Relaxed structures: P6/mmm HfB2(10-11) on F-43m ZnSe(110)

6 cells of HfB2(10-11) on 4 of ZnSe(110), with [1-210] along [1-1-1]; the film is strained by +4.5% and +4.0% in the plane and −0.7% along its normal. The learned potential PET-MAD placed the film on the substrate, for up to three pairs of terminations. DFT then relaxed up to 6 Å on each side of the interface, with the rest of the substrate held and the rest of the film rigid, and the same atoms of each slab alone.

The interface (72 B, 36 Hf, 40 Se and 40 Zn atoms), relaxed in r2SCAN+rVV10:
188
Lattice="7.9828 5.6447 0 -7.9828 5.6447 0 0 0 44.8" pbc="T T F"
Se -3.995 4.356 6.79
Se -0.003 4.356 6.79
Se 3.988 4.356 6.79
Se -0.003 10.001 6.79
Zn -2 3.236 7.422
Zn 1.991 3.236 7.422
Zn -2 8.88 7.422
Zn 1.991 8.88 7.422
Zn -3.991 5.633 8.858
Zn 0.001 5.633 8.858
Zn 3.992 5.633 8.858
Zn 0.001 11.277 8.858
Se -5.988 7.052 8.96
Se -1.996 7.052 8.96
Se 1.995 7.052 8.96
Se 5.987 7.052 8.96
Se -3.991 4.252 10.914
Se 0 4.252 10.914
Se 3.992 4.252 10.914
Se 0 9.897 10.914
Zn -1.994 2.833 10.958
Zn 1.997 2.833 10.958
Zn -1.994 8.478 10.958
Zn 1.997 8.478 10.958
Zn 0 0 12.928
Se -1.996 1.411 12.928
Se 1.996 1.411 12.928
Zn -3.991 5.645 12.928
Zn 0 5.645 12.928
Zn 3.991 5.645 12.928
Se -1.996 7.056 12.928
Se 1.996 7.056 12.928
Zn -1.996 2.822 14.924
Zn 1.996 2.822 14.924
Se -3.991 4.234 14.924
Se 0 4.234 14.924
Se 3.991 4.233 14.924
Zn -1.996 8.467 14.924
Zn 1.996 8.467 14.924
Se 0 9.878 14.924
Zn 0 0 16.919
Se -1.996 1.411 16.919
Se 1.996 1.411 16.919
Zn -3.991 5.645 16.919
Zn 0 5.645 16.919
Zn 3.991 5.645 16.919
Se -1.996 7.056 16.919
Se 1.996 7.056 16.919
Zn -1.996 2.822 18.915
Zn 1.996 2.822 18.915
Se -3.991 4.234 18.915
Se 0 4.234 18.915
Se 3.991 4.233 18.915
Zn -1.996 8.467 18.915
Zn 1.996 8.467 18.915
Se 0 9.878 18.915
Se -5.996 6.964 20.774
Zn 7.948 5.646 20.886
Zn -3.928 5.679 20.874
Zn 0.007 5.684 20.93
Se 5.959 7.041 20.921
Se 2.019 7.055 20.91
Zn 3.971 5.588 20.959
Se -1.976 7.104 20.966
Zn 1.934 2.731 22.687
Zn -1.963 3.03 22.665
Zn 1.965 8.589 22.79
Se -0.085 9.887 22.842
Se 3.887 4.144 22.904
Se -3.936 4.334 22.886
Se 0.056 4.265 23.003
Zn -2.037 8.444 23.056
Se -5.987 7.037 24.641
Se 2.314 7.664 24.942
Zn 3.043 5.3 24.962
Zn -4.036 5.564 25.024
Zn 0.703 10.564 25.025
Se -1.451 7.02 25.142
Se 5.559 6.12 25.276
Zn 0.31 4.384 25.456
B 2.176 5.051 26.927
B -1.923 7.982 26.92
B -0.518 3.175 26.962
B 4.812 7.03 26.972
B 0.764 9.867 26.956
B -4.478 5.98 27.067
Hf 1.994 2.432 27.234
Hf -4.672 3.416 27.209
Hf 0.679 7.196 27.157
Hf -0.641 0.6 27.289
Hf 4.669 4.36 27.289
Hf -2.022 5.278 27.269
B -2.191 2.766 27.532
B 0.504 4.596 27.618
B -6.143 5.556 27.626
B 3.184 6.465 27.607
B -3.534 7.451 27.562
B -0.857 9.309 27.567
B 1.173 0.868 29.024
B 3.805 2.723 29.006
B -2.844 3.66 28.999
B 6.463 4.604 28.99
B -0.164 5.573 28.98
B 2.482 7.439 28.961
Hf -1.674 7.668 29.34
Hf 0.983 9.562 29.336
Hf -0.348 2.999 29.359
Hf 2.319 4.844 29.354
Hf -4.332 5.787 29.402
Hf 4.982 6.728 29.363
B -0.514 0.401 29.697
B 2.143 2.273 29.711
B -4.514 3.21 29.677
B 4.802 4.151 29.704
B -1.855 5.102 29.688
B 0.813 6.988 29.663
B -1.182 1.329 31.131
B 1.483 3.215 31.131
B -5.182 4.151 31.123
B 4.136 5.097 31.124
B -2.505 6.035 31.129
B 0.149 7.924 31.113
Hf -2.684 3.456 31.478
Hf -0.022 5.342 31.471
Hf -6.68 6.28 31.491
Hf 2.633 7.221 31.465
Hf -4.008 8.16 31.485
Hf -1.349 10.035 31.475
B -0.187 2.746 31.831
B 2.474 4.627 31.831
B -4.178 5.568 31.831
B 5.135 6.509 31.831
B -1.517 7.449 31.831
B 1.144 9.331 31.831
B -0.857 3.695 33.24
B 1.803 5.576 33.24
B -4.849 6.517 33.24
B 4.464 7.458 33.24
B -2.188 8.399 33.24
B 0.473 10.28 33.24
Hf -1.02 1.102 33.596
Hf 1.641 2.983 33.596
Hf -5.012 3.924 33.596
Hf 4.302 4.865 33.596
Hf -2.351 5.806 33.596
Hf 0.31 7.687 33.596
B -2.523 3.229 33.941
B 0.138 5.11 33.941
B -6.515 6.051 33.941
B 2.799 6.992 33.941
B -3.854 7.933 33.941
B -1.193 9.814 33.941
B 0.8 1.35 35.378
B 3.461 3.231 35.378
B -3.191 4.172 35.378
B 6.122 5.113 35.378
B -0.53 6.054 35.378
B 2.131 7.935 35.378
Hf -0.709 3.482 35.676
Hf 1.952 5.364 35.676
Hf -4.701 6.304 35.676
Hf 4.612 7.245 35.676
Hf -2.04 8.186 35.676
Hf 0.621 10.068 35.676
B -0.879 0.902 36.072
B 1.782 2.784 36.072
B -4.87 3.725 36.072
B 4.443 4.665 36.072
B -2.209 5.606 36.072
B 0.452 7.488 36.072
B -1.569 1.879 37.599
B 1.091 3.761 37.599
B -5.561 4.702 37.599
B 3.752 5.642 37.599
B -2.9 6.583 37.599
B -0.239 8.465 37.599
Hf 0.928 1.17 37.787
Hf 3.589 3.052 37.787
Hf -3.063 3.993 37.787
Hf 6.25 4.934 37.787
Hf -0.402 5.874 37.787
Hf 2.258 7.756 37.787
B -0.619 3.357 38.044
B 2.042 5.239 38.044
B -4.61 6.18 38.044
B 4.703 7.12 38.044
B -1.949 8.061 38.044
B 0.712 9.943 38.044

The strained slab of P6/mmm HfB2(10-11) alone (72 B and 36 Hf atoms), relaxed in r2SCAN+rVV10:
108
Lattice="7.9828 5.6447 0 -7.9828 5.6447 0 0 0 25.6" pbc="T T F"
B -0.431 3.096 7.269
B 2.23 4.977 7.269
B -4.422 5.918 7.269
B 4.891 6.859 7.269
B -1.761 7.8 7.269
B 0.9 9.681 7.269
Hf -0.68 0.626 7.517
Hf 1.98 2.508 7.517
Hf -4.672 3.449 7.517
Hf 4.641 4.389 7.517
Hf -2.011 5.33 7.517
Hf 0.65 7.212 7.517
B -2.145 2.704 7.756
B 0.516 4.585 7.756
B -6.136 5.526 7.756
B 3.177 6.467 7.756
B -3.475 7.408 7.756
B -0.814 9.289 7.756
B 1.147 0.866 9.233
B 3.808 2.748 9.233
B -2.844 3.689 9.233
B 6.469 4.63 9.233
B -0.183 5.57 9.233
B 2.478 7.452 9.233
Hf -0.351 2.985 9.653
Hf 2.309 4.867 9.653
Hf -4.343 5.808 9.653
Hf 4.97 6.749 9.653
Hf -1.682 7.689 9.653
Hf 0.979 9.571 9.653
B -0.526 0.41 9.951
B 2.135 2.292 9.951
B -4.518 3.232 9.951
B 4.796 4.173 9.951
B -1.856 5.114 9.951
B 0.804 6.996 9.951
B -1.186 1.343 11.394
B 1.475 3.225 11.394
B -5.178 4.166 11.394
B 4.135 5.106 11.394
B -2.517 6.047 11.394
B 0.144 7.929 11.394
Hf -2.694 3.477 11.737
Hf -0.034 5.359 11.737
Hf -6.686 6.299 11.737
Hf 2.627 7.24 11.737
Hf -4.025 8.181 11.737
Hf -1.364 10.063 11.737
B -0.193 2.761 12.097
B 2.468 4.643 12.097
B -4.184 5.584 12.097
B 5.129 6.524 12.097
B -1.524 7.465 12.097
B 1.137 9.347 12.097
B -0.864 3.71 13.506
B 1.797 5.592 13.506
B -4.855 6.533 13.506
B 4.458 7.474 13.506
B -2.194 8.414 13.506
B 0.467 10.296 13.506
Hf -1.027 1.117 13.861
Hf 1.634 2.999 13.861
Hf -5.018 3.94 13.861
Hf 4.295 4.88 13.861
Hf -2.357 5.821 13.861
Hf 0.304 7.703 13.861
B -2.53 3.245 14.206
B 0.131 5.126 14.206
B -6.521 6.067 14.206
B 2.792 7.008 14.206
B -3.86 7.949 14.206
B -1.199 9.83 14.206
B 0.794 1.365 15.644
B 3.455 3.247 15.644
B -3.198 4.188 15.644
B 6.116 5.128 15.644
B -0.537 6.069 15.644
B 2.124 7.951 15.644
Hf -0.716 3.498 15.942
Hf 1.945 5.379 15.942
Hf -4.707 6.32 15.942
Hf 4.606 7.261 15.942
Hf -2.046 8.202 15.942
Hf 0.615 10.083 15.942
B -0.885 0.918 16.338
B 1.776 2.799 16.338
B -4.876 3.74 16.338
B 4.437 4.681 16.338
B -2.215 5.622 16.338
B 0.446 7.503 16.338
B -1.576 1.895 17.865
B 1.085 3.776 17.865
B -5.567 4.717 17.865
B 3.746 5.658 17.865
B -2.906 6.599 17.865
B -0.245 8.48 17.865
Hf 0.922 1.186 18.052
Hf 3.583 3.068 18.052
Hf -3.07 4.009 18.052
Hf 6.244 4.949 18.052
Hf -0.409 5.89 18.052
Hf 2.252 7.772 18.052
B -0.625 3.373 18.309
B 2.036 5.255 18.309
B -4.616 6.196 18.309
B 4.697 7.136 18.309
B -1.955 8.077 18.309
B 0.706 9.959 18.309
